Relaxed structures from a DFT study of the reaction H2(g) + F* → H* + HF(g) (exchange with a surface group; the two bonds swap partners) at a surface Si atom on F-covered Si(111)

They can include metastable forms and reference structures, such as a clean host or a free molecule. Learned potentials proposed many of the starting structures, and made any amorphous part.

A slab (F9H9Si72), relaxed in r2SCAN+rVV10 with the first 27 atoms held:
90
Lattice="11.5311 0 0 -5.7655 9.9862 0 0 0 27.5" pbc="T T F"
H 0 0 6
H 3.844 0 6
H 7.687 0 6
H -1.922 3.329 6
H 1.922 3.329 6
H 5.765 3.329 6
H -3.844 6.657 6
H 0 6.657 6
H 3.844 6.657 6
Si 0 0 7.49
Si 3.844 0 7.49
Si 7.687 0 7.49
Si -1.922 3.329 7.49
Si 1.922 3.329 7.49
Si 5.765 3.329 7.49
Si -3.844 6.657 7.49
Si 0 6.657 7.49
Si 3.844 6.657 7.49
Si 0 2.219 8.275
Si 3.844 2.219 8.275
Si 7.687 2.219 8.275
Si -1.922 5.548 8.275
Si 1.922 5.548 8.275
Si 5.766 5.548 8.275
Si -3.844 8.877 8.275
Si 0 8.877 8.275
Si 3.844 8.877 8.275
Si 0.001 2.219 10.624
Si 3.844 2.219 10.624
Si 7.688 2.219 10.624
Si -1.921 5.547 10.624
Si 1.922 5.548 10.624
Si 5.766 5.548 10.624
Si -3.843 8.876 10.624
Si 0 8.876 10.624
Si 3.844 8.876 10.624
Si 1.923 1.109 11.409
Si 5.767 1.109 11.409
Si 9.61 1.109 11.409
Si 0.001 4.438 11.409
Si 3.845 4.438 11.409
Si 7.688 4.438 11.409
Si -1.921 7.766 11.409
Si 1.923 7.766 11.409
Si 5.767 7.767 11.409
Si 1.924 1.109 13.762
Si 5.767 1.108 13.761
Si 9.611 1.108 13.762
Si 0.002 4.437 13.762
Si 3.845 4.437 13.761
Si 7.689 4.437 13.762
Si -1.92 7.765 13.762
Si 1.923 7.766 13.762
Si 5.767 7.766 13.761
Si -1.92 3.327 14.546
Si 1.924 3.327 14.547
Si 5.767 3.327 14.546
Si -3.842 6.656 14.547
Si 0.002 6.656 14.547
Si 3.846 6.656 14.547
Si -5.763 9.985 14.546
Si -1.92 9.985 14.546
Si 1.924 9.984 14.547
Si -1.92 3.327 16.902
Si 1.923 3.327 16.903
Si 5.768 3.327 16.902
Si -3.842 6.656 16.903
Si 0.001 6.655 16.903
Si 3.845 6.655 16.902
Si -5.764 9.984 16.902
Si -1.92 9.984 16.902
Si 1.924 9.984 16.904
Si 0.002 2.217 17.66
Si 3.847 2.217 17.659
Si 7.69 2.217 17.66
Si -1.92 5.545 17.66
Si 1.924 5.546 17.66
Si 5.768 5.546 17.661
Si -3.841 8.875 17.66
Si 0.002 8.874 17.66
Si 3.847 8.874 17.661
F 0.001 2.216 19.263
F 3.847 2.216 19.262
F 7.69 2.218 19.263
F -1.917 5.544 19.263
F 1.923 5.546 19.263
F 5.768 5.544 19.263
F -3.84 8.876 19.263
F 0.001 8.874 19.263
F 3.847 8.874 19.263

A slab (F9H11Si72), relaxed in r2SCAN+rVV10 with the first 27 atoms held:
92
Lattice="11.5311 0 0 -5.7655 9.9862 0 0 0 27.5" pbc="T T F"
H 0 0 6
H 3.844 0 6
H 7.687 0 6
H -1.922 3.329 6
H 1.922 3.329 6
H 5.765 3.329 6
H -3.844 6.657 6
H 0 6.657 6
H 3.844 6.657 6
Si 0 0 7.49
Si 3.844 0 7.49
Si 7.687 0 7.49
Si -1.922 3.329 7.49
Si 1.922 3.329 7.49
Si 5.765 3.329 7.49
Si -3.844 6.657 7.49
Si 0 6.657 7.49
Si 3.844 6.657 7.49
Si 0 2.219 8.275
Si 3.844 2.219 8.275
Si 7.687 2.219 8.275
Si -1.922 5.548 8.275
Si 1.922 5.548 8.275
Si 5.766 5.548 8.275
Si -3.844 8.877 8.275
Si 0 8.877 8.275
Si 3.844 8.877 8.275
Si 0 2.219 10.624
Si 3.844 2.219 10.624
Si 7.688 2.219 10.624
Si -1.921 5.548 10.624
Si 1.922 5.548 10.624
Si 5.766 5.548 10.624
Si -3.843 8.877 10.624
Si 0.001 8.876 10.624
Si 3.844 8.877 10.624
Si 1.923 1.109 11.41
Si 5.767 1.109 11.409
Si 9.61 1.109 11.409
Si 0.001 4.437 11.409
Si 3.845 4.438 11.41
Si 7.689 4.438 11.41
Si -1.921 7.767 11.409
Si 1.923 7.767 11.409
Si 5.767 7.766 11.409
Si 1.924 1.109 13.762
Si 5.767 1.109 13.762
Si 9.611 1.109 13.762
Si 0.002 4.437 13.762
Si 3.845 4.437 13.763
Si 7.689 4.437 13.763
Si -1.92 7.767 13.761
Si 1.924 7.767 13.762
Si 5.767 7.766 13.761
Si 3.846 -0.001 14.547
Si 7.689 -0.001 14.547
Si -1.919 3.327 14.549
Si 1.923 3.328 14.549
Si 5.768 3.328 14.547
Si -3.841 6.656 14.546
Si 0.002 6.656 14.545
Si 3.846 6.656 14.547
Si -5.763 9.984 14.545
Si 3.846 -0.001 16.903
Si -1.919 3.327 16.905
Si 1.923 3.327 16.906
Si 5.768 3.328 16.903
Si -3.842 6.657 16.902
Si 0.002 6.657 16.9
Si 3.846 6.656 16.903
Si -5.764 9.984 16.9
Si 1.924 9.985 16.904
Si 0.002 2.215 17.661
Si 3.847 2.218 17.662
Si 7.69 2.218 17.662
Si -1.919 5.548 17.658
Si 1.923 5.548 17.66
Si 5.768 5.546 17.661
Si -3.842 8.876 17.66
Si 0.002 8.875 17.66
Si 3.846 8.875 17.66
F 0.002 2.203 19.263
F 3.85 2.217 19.264
F 7.688 2.217 19.265
F 5.769 5.547 19.264
F -1.917 5.554 19.261
F 1.925 5.555 19.263
F -3.842 8.876 19.263
F 0.002 8.873 19.263
F 3.849 8.874 19.263
H 0.049 4.744 21.302
H 0.015 4.128 21.714

A slab (F8H10Si72), relaxed in r2SCAN+rVV10 with the first 27 atoms held:
90
Lattice="11.5311 0 0 -5.7655 9.9862 0 0 0 27.5" pbc="T T F"
H 0 0 6
H 3.844 0 6
H 7.687 0 6
H -1.922 3.329 6
H 1.922 3.329 6
H 5.765 3.329 6
H -3.844 6.657 6
H 0 6.657 6
H 3.844 6.657 6
Si 0 0 7.49
Si 3.844 0 7.49
Si 7.687 0 7.49
Si -1.922 3.329 7.49
Si 1.922 3.329 7.49
Si 5.765 3.329 7.49
Si -3.844 6.657 7.49
Si 0 6.657 7.49
Si 3.844 6.657 7.49
Si 0 2.219 8.275
Si 3.844 2.219 8.275
Si 7.687 2.219 8.275
Si -1.922 5.548 8.275
Si 1.922 5.548 8.275
Si 5.766 5.548 8.275
Si -3.844 8.877 8.275
Si 0 8.877 8.275
Si 3.844 8.877 8.275
Si 0.001 2.22 10.624
Si 3.844 2.219 10.624
Si 7.688 2.219 10.624
Si -1.921 5.548 10.624
Si 1.922 5.548 10.624
Si 5.765 5.548 10.624
Si -3.843 8.876 10.624
Si 0 8.876 10.624
Si 3.844 8.876 10.624
Si 1.923 1.109 11.41
Si 5.766 1.109 11.409
Si 9.61 1.109 11.409
Si 0.001 4.438 11.41
Si 3.844 4.438 11.409
Si 7.688 4.438 11.409
Si -1.921 7.767 11.41
Si 1.922 7.766 11.41
Si 5.767 7.767 11.41
Si 1.923 1.11 13.763
Si 5.767 1.109 13.762
Si 9.611 1.109 13.762
Si 0.003 4.439 13.762
Si 3.843 4.438 13.762
Si 7.689 4.438 13.761
Si -1.919 7.766 13.763
Si 1.923 7.765 13.762
Si 5.766 7.766 13.762
Si -1.919 3.328 14.545
Si 5.767 3.328 14.545
Si -3.842 6.657 14.546
Si 3.846 6.657 14.549
Si -5.763 9.985 14.546
Si -1.92 9.985 14.547
Si 1.924 9.984 14.545
Si 1.924 3.327 14.551
Si 0.001 6.657 14.551
Si 3.845 -0.001 16.903
Si 7.689 -0.001 16.902
Si -1.92 3.328 16.902
Si 1.923 3.338 16.906
Si 5.767 3.328 16.901
Si -3.842 6.656 16.902
Si 0.011 6.652 16.906
Si 3.836 6.651 16.903
Si -5.764 9.985 16.903
Si 0.005 2.22 17.657
Si 3.843 2.22 17.657
Si 7.689 2.218 17.658
Si -1.916 5.548 17.657
Si 1.924 5.546 17.691
Si 5.764 5.548 17.656
Si -3.842 8.875 17.659
Si 0.003 8.873 17.658
Si 3.845 8.871 17.657
H 1.927 5.546 19.181
F 0.006 2.224 19.262
F 3.844 2.227 19.262
F 7.689 2.218 19.262
F -1.913 5.546 19.262
F 5.759 5.547 19.261
F -3.842 8.873 19.263
F 0.008 8.87 19.262
F 3.841 8.864 19.261
